Relaxed surfaces of HgCdTeSe (R3m)

Miller indices refer to the conventional cell with roughly a = 4.5 Å, c = 22.3 Å. A slab's termination, or an adsorbate's site, needn't be the most stable one. Unless it was free, the lattice is the bulk crystal's, which may come from another functional.

A (11-20) slab (4 Cd, 4 Hg, 4 Se and 4 Te atoms), relaxed in RPBE with the first 8 atoms held:
16
Lattice="7.9916 0 0 -2.667 7.5384 0 0 0 21.305" pbc="T T F"
Te 6.539 0.9 9.498
Hg 6.654 3.768 9.498
Se 1.259 4.686 9.498
Cd 1.12 7.464 9.498
Se 2.592 0.917 11.807
Cd 2.453 3.695 11.807
Te 5.205 4.669 11.807
Hg 5.321 7.537 11.807
Te 5.401 4.509 6.932
Se 2.695 0.857 7.218
Hg -2.305 7.189 7.673
Cd 2.925 3.439 7.813
Cd 1.592 7.208 13.492
Hg -0.972 3.42 13.632
Se 1.361 4.626 14.087
Te 6.735 0.74 14.373

A (11-20) slab with O added as an adsorbate (4 Cd, 4 Hg, 1 O, 4 Se and 4 Te atoms), relaxed in RPBE with the first 8 atoms held:
17
Lattice="7.9916 0 0 -2.667 7.5384 0 0 0 21.305" pbc="T T F"
Te 5.401 4.509 5.682
Se 2.695 0.857 5.968
Hg -2.305 7.189 6.423
Cd 2.925 3.439 6.563
Te 6.539 0.9 8.248
Hg 6.654 3.768 8.248
Se 1.259 4.686 8.248
Cd 1.12 7.464 8.248
Se 2.44 0.963 10.41
Cd 2.527 3.731 10.561
Te 5.275 4.745 10.591
Hg 7.658 0.164 10.835
Cd 1.096 7.164 12.21
Hg -0.869 3.598 12.406
Se 1.511 4.692 12.86
Te 6.851 1.014 13.467
O 4.94 0.873 13.561

A (11-20) slab with O added as an adsorbate (4 Cd, 4 Hg, 1 O, 4 Se and 4 Te atoms), relaxed in RPBE with the first 8 atoms held:
17
Lattice="7.9916 0 0 -2.667 7.5384 0 0 0 21.305" pbc="T T F"
Te 5.401 4.509 5.682
Se 2.695 0.857 5.968
Hg -2.305 7.189 6.423
Cd 2.925 3.439 6.563
Te 6.539 0.9 8.248
Hg 6.654 3.768 8.248
Se 1.259 4.686 8.248
Cd 1.12 7.464 8.248
Se 2.505 0.844 10.521
Te 5.109 4.791 10.455
Cd 2.438 3.591 10.588
Hg 7.63 0.255 10.868
Cd 1.511 7.196 12.226
Hg -1 4.128 12.313
Se 1.451 4.594 12.895
Te 6.562 0.643 13.484
O 6.203 2.503 13.76

A (11-20) slab with O added as an adsorbate (4 Cd, 4 Hg, 1 O, 4 Se and 4 Te atoms), relaxed in RPBE with the first 8 atoms held:
17
Lattice="7.9916 0 0 -2.667 7.5384 0 0 0 21.305" pbc="T T F"
Te 5.401 4.509 5.682
Se 2.695 0.857 5.968
Hg -2.305 7.189 6.423
Cd 2.925 3.439 6.563
Te 6.539 0.9 8.248
Hg 6.654 3.768 8.248
Se 1.259 4.686 8.248
Cd 1.12 7.464 8.248
Se 2.457 1.001 10.416
Cd 2.359 3.774 10.61
Te 5.222 4.558 10.622
Hg 5.138 7.463 10.715
Cd 4.115 0.202 12.262
Hg -1.011 3.155 12.387
Se 1.249 4.355 13.084
O 0.6 5.995 13.232
Te 6.661 0.529 13.282

A (11-20) slab with O added as an adsorbate (4 Cd, 4 Hg, 1 O, 4 Se and 4 Te atoms), relaxed in RPBE with the first 8 atoms held:
17
Lattice="7.9916 0 0 -2.667 7.5384 0 0 0 21.305" pbc="T T F"
Te 5.401 4.509 5.682
Se 2.695 0.857 5.968
Hg -2.305 7.189 6.423
Cd 2.925 3.439 6.563
Te 6.539 0.9 8.248
Hg 6.654 3.768 8.248
Se 1.259 4.686 8.248
Cd 1.12 7.464 8.248
Se 2.745 1.005 10.564
Te 5.698 5.1 10.629
O 3.782 5.164 10.59
Hg 0 0.525 10.743
Cd 2.196 3.679 10.684
Cd 1.623 7.078 12.26
Hg -1.196 3.401 12.588
Se 1.221 4.585 13.018
Te 6.684 0.721 13.291

A (11-20) slab with O added as an adsorbate (4 Cd, 4 Hg, 1 O, 4 Se and 4 Te atoms), relaxed in RPBE with the first 8 atoms held:
17
Lattice="7.9916 0 0 -2.667 7.5384 0 0 0 21.305" pbc="T T F"
Te 5.401 4.509 5.682
Se 2.695 0.857 5.968
Hg -2.305 7.189 6.423
Cd 2.925 3.439 6.563
Te 6.539 0.9 8.248
Hg 6.654 3.768 8.248
Se 1.259 4.686 8.248
Cd 1.12 7.464 8.248
Se 2.639 0.975 10.529
Te 5.109 4.78 10.471
Cd 2.327 3.774 10.633
Hg -0.035 0.177 10.749
Cd 1.727 7.344 12.179
Hg 6.399 3.347 12.425
Se 1.583 4.824 13.055
Te 6.82 0.807 13.301
O -0.146 4.802 13.445

A (11-20) slab (4 Cd, 4 Hg, 4 Se and 4 Te atoms), relaxed in RPBE with the first 8 atoms held:
16
Lattice="7.9916 0 0 -2.667 7.5384 0 0 0 21.305" pbc="T T F"
Te 5.401 4.509 5.682
Se 2.695 0.857 5.968
Hg -2.305 7.189 6.423
Cd 2.925 3.439 6.563
Te 6.539 0.9 8.248
Hg 6.654 3.768 8.248
Se 1.259 4.686 8.248
Cd 1.12 7.464 8.248
Se 2.501 0.909 10.499
Cd 2.436 3.688 10.596
Te 5.196 4.674 10.57
Hg 7.783 0.043 10.753
Cd 1.475 7.247 12.21
Hg -0.998 3.472 12.419
Se 1.341 4.655 12.867
Te 6.579 0.806 13.235

A (11-20) slab with CO added as an adsorbate (1 C, 4 Cd, 4 Hg, 1 O, 4 Se and 4 Te atoms), relaxed in RPBE with the first 8 atoms held:
18
Lattice="7.9916 0 0 -2.667 7.5384 0 0 0 21.305" pbc="T T F"
Te 5.401 4.509 5.682
Se 2.695 0.857 5.968
Hg -2.305 7.189 6.423
Cd 2.925 3.439 6.563
Te 6.539 0.9 8.248
Hg 6.654 3.768 8.248
Se 1.259 4.686 8.248
Cd 1.12 7.464 8.248
Se 2.521 0.93 10.496
Cd 2.438 3.714 10.588
Te 5.208 4.679 10.573
Hg 7.82 0.051 10.738
Cd 1.452 7.282 12.264
Hg -0.993 3.476 12.431
Se 1.345 4.673 12.861
Te 6.605 0.805 13.225
C 2.641 0.734 15.237
O 2.362 1.031 16.301

A (11-20) slab with C added as an adsorbate (1 C, 4 Cd, 4 Hg, 4 Se and 4 Te atoms), relaxed in RPBE with the first 8 atoms held:
17
Lattice="7.9916 0 0 -2.667 7.5384 0 0 0 21.305" pbc="T T F"
Te 5.401 4.509 5.682
Se 2.695 0.857 5.968
Hg -2.305 7.189 6.423
Cd 2.925 3.439 6.563
Te 6.539 0.9 8.248
Hg 6.654 3.768 8.248
Se 1.259 4.686 8.248
Cd 1.12 7.464 8.248
Cd 2.862 3.442 10.134
Se 2.449 0.832 10.482
Te 5.358 4.631 10.694
Hg 4.838 7.458 10.789
Cd 1.281 7.312 12.442
Hg -0.468 3.559 12.944
C 1.134 5.107 13.056
Te 6.543 0.898 13.267
Se 2.727 4.381 13.452

A (11-20) slab with C added as an adsorbate (1 C, 4 Cd, 4 Hg, 4 Se and 4 Te atoms), relaxed in RPBE with the first 8 atoms held:
17
Lattice="7.9916 0 0 -2.667 7.5384 0 0 0 21.305" pbc="T T F"
Te 5.401 4.509 5.682
Se 2.695 0.857 5.968
Hg -2.305 7.189 6.423
Cd 2.925 3.439 6.563
Te 6.539 0.9 8.248
Hg 6.654 3.768 8.248
Se 1.259 4.686 8.248
Cd 1.12 7.464 8.248
Se 2.37 0.925 10.443
Hg 4.969 7.307 10.645
Cd 2.159 3.653 10.672
Te 5.409 4.487 10.747
Cd 1.194 7.187 12.152
C -1.419 4.334 12.576
Se 0.515 4.652 12.655
Hg 6.377 2.294 13.108
Te 3.726 7.174 13.392

A (11-20) slab with H added as an adsorbate (4 Cd, 1 H, 4 Hg, 4 Se and 4 Te atoms), relaxed in RPBE with the first 8 atoms held:
17
Lattice="7.9916 0 0 -2.667 7.5384 0 0 0 21.305" pbc="T T F"
Te 5.401 4.509 5.682
Se 2.695 0.857 5.968
Hg -2.305 7.189 6.423
Cd 2.925 3.439 6.563
Te 6.539 0.9 8.248
Hg 6.654 3.768 8.248
Se 1.259 4.686 8.248
Cd 1.12 7.464 8.248
Cd 2.586 3.696 10.429
Se 2.656 0.957 10.561
Te 5.25 4.852 10.605
Hg 7.755 0.421 11.078
Cd 1.541 7.405 12.399
Hg 5.879 3.042 12.507
Se 1.116 4.734 12.572
H 2.165 4.505 13.594
Te 6.147 0.917 14.113

A (11-20) slab with H added as an adsorbate (4 Cd, 1 H, 4 Hg, 4 Se and 4 Te atoms), relaxed in RPBE with the first 8 atoms held:
17
Lattice="7.9916 0 0 -2.667 7.5384 0 0 0 21.305" pbc="T T F"
Te 5.401 4.509 5.682
Se 2.695 0.857 5.968
Hg -2.305 7.189 6.423
Cd 2.925 3.439 6.563
Te 6.539 0.9 8.248
Hg 6.654 3.768 8.248
Se 1.259 4.686 8.248
Cd 1.12 7.464 8.248
Se 2.535 0.913 10.525
Cd 2.391 3.738 10.585
Te 5.22 4.565 10.606
Hg 5.18 7.454 10.617
Cd 1.518 7.221 12.179
H 6.537 2.203 13.016
Se 1.622 4.711 12.956
Hg -1.121 4.526 13.085
Te 6.707 0.529 13.255

A (11-20) slab with H added as an adsorbate (4 Cd, 1 H, 4 Hg, 4 Se and 4 Te atoms, net moment 0.8 μB), relaxed in RPBE with the first 8 atoms held:
17
Lattice="7.9916 0 0 -2.667 7.5384 0 0 0 21.305" pbc="T T F"
Te 5.401 4.509 5.682
Se 2.695 0.857 5.968
Hg -2.305 7.189 6.423
Cd 2.925 3.439 6.563
Te 6.539 0.9 8.248
Hg 6.654 3.768 8.248
Se 1.259 4.686 8.248
Cd 1.12 7.464 8.248
Se 2.53 0.911 10.513
Cd 2.409 3.729 10.575
Te 5.23 4.561 10.611
Hg 5.163 7.442 10.622
Cd 1.517 7.236 12.167
Se 1.636 4.72 12.94
H 6.548 2.196 13.107
Hg -1.09 4.461 13.102
Te 6.703 0.503 13.268

A (11-20) slab with N added as an adsorbate (4 Cd, 4 Hg, 1 N, 4 Se and 4 Te atoms, net moment 1 μB), relaxed in RPBE with the first 8 atoms held:
17
Lattice="7.9916 0 0 -2.667 7.5384 0 0 0 21.305" pbc="T T F"
Te 5.401 4.509 5.682
Se 2.695 0.857 5.968
Hg -2.305 7.189 6.423
Cd 2.925 3.439 6.563
Te 6.539 0.9 8.248
Hg 6.654 3.768 8.248
Se 1.259 4.686 8.248
Cd 1.12 7.464 8.248
Se 2.475 1.037 10.455
Cd 2.613 3.864 10.503
Hg 5.187 7.204 10.531
Te 5.433 4.405 10.768
Cd 1.677 7.499 11.889
N 1.569 5.215 12.034
Te 6.739 0.152 13.314
Hg -0.426 2.702 13.431
Se 0.801 4.942 13.632

A (11-20) slab with N added as an adsorbate (4 Cd, 4 Hg, 1 N, 4 Se and 4 Te atoms, net moment 1 μB), relaxed in RPBE with the first 8 atoms held:
17
Lattice="7.9916 0 0 -2.667 7.5384 0 0 0 21.305" pbc="T T F"
Te 5.401 4.509 5.682
Se 2.695 0.857 5.968
Hg -2.305 7.189 6.423
Cd 2.925 3.439 6.563
Te 6.539 0.9 8.248
Hg 6.654 3.768 8.248
Se 1.259 4.686 8.248
Cd 1.12 7.464 8.248
Se 2.519 0.905 10.469
Te 5.144 4.834 10.493
Cd 2.466 3.65 10.566
Hg 7.678 0.341 10.896
Hg -0.96 3.918 12.258
Cd 1.23 7.28 12.404
Se 1.458 4.662 12.87
Te 6.933 1.2 13.525
N 5.032 0.876 13.865

A (11-20) slab with N added as an adsorbate (4 Cd, 4 Hg, 1 N, 4 Se and 4 Te atoms, net moment 1 μB), relaxed in RPBE with the first 8 atoms held:
17
Lattice="7.9916 0 0 -2.667 7.5384 0 0 0 21.305" pbc="T T F"
Te 5.401 4.509 5.682
Se 2.695 0.857 5.968
Hg -2.305 7.189 6.423
Cd 2.925 3.439 6.563
Te 6.539 0.9 8.248
Hg 6.654 3.768 8.248
Se 1.259 4.686 8.248
Cd 1.12 7.464 8.248
Se 2.42 0.917 10.447
Cd 2.65 3.717 10.452
Hg 5.058 7.305 10.631
Te 5.414 4.493 10.724
Cd 1.278 7.213 12.127
Se 1.854 4.724 12.875
Te 6.431 0.489 13.272
Hg -0.296 3.562 13.265
N 6.016 2.429 13.691

A (11-20) slab with N added as an adsorbate (4 Cd, 4 Hg, 1 N, 4 Se and 4 Te atoms, net moment 1 μB), relaxed in RPBE with the first 8 atoms held:
17
Lattice="7.9916 0 0 -2.667 7.5384 0 0 0 21.305" pbc="T T F"
Te 5.401 4.509 5.682
Se 2.695 0.857 5.968
Hg -2.305 7.189 6.423
Cd 2.925 3.439 6.563
Te 6.539 0.9 8.248
Hg 6.654 3.768 8.248
Se 1.259 4.686 8.248
Cd 1.12 7.464 8.248
Cd 2.655 3.684 10.385
Se 2.471 0.949 10.459
Te 5.393 4.474 10.728
Hg 5.023 7.278 10.655
Cd 4.308 0.157 12.09
Se 1.762 5.036 12.703
Hg -0.664 3.059 13.334
Te 6.767 0.459 13.386
N 0.051 5.025 13.372
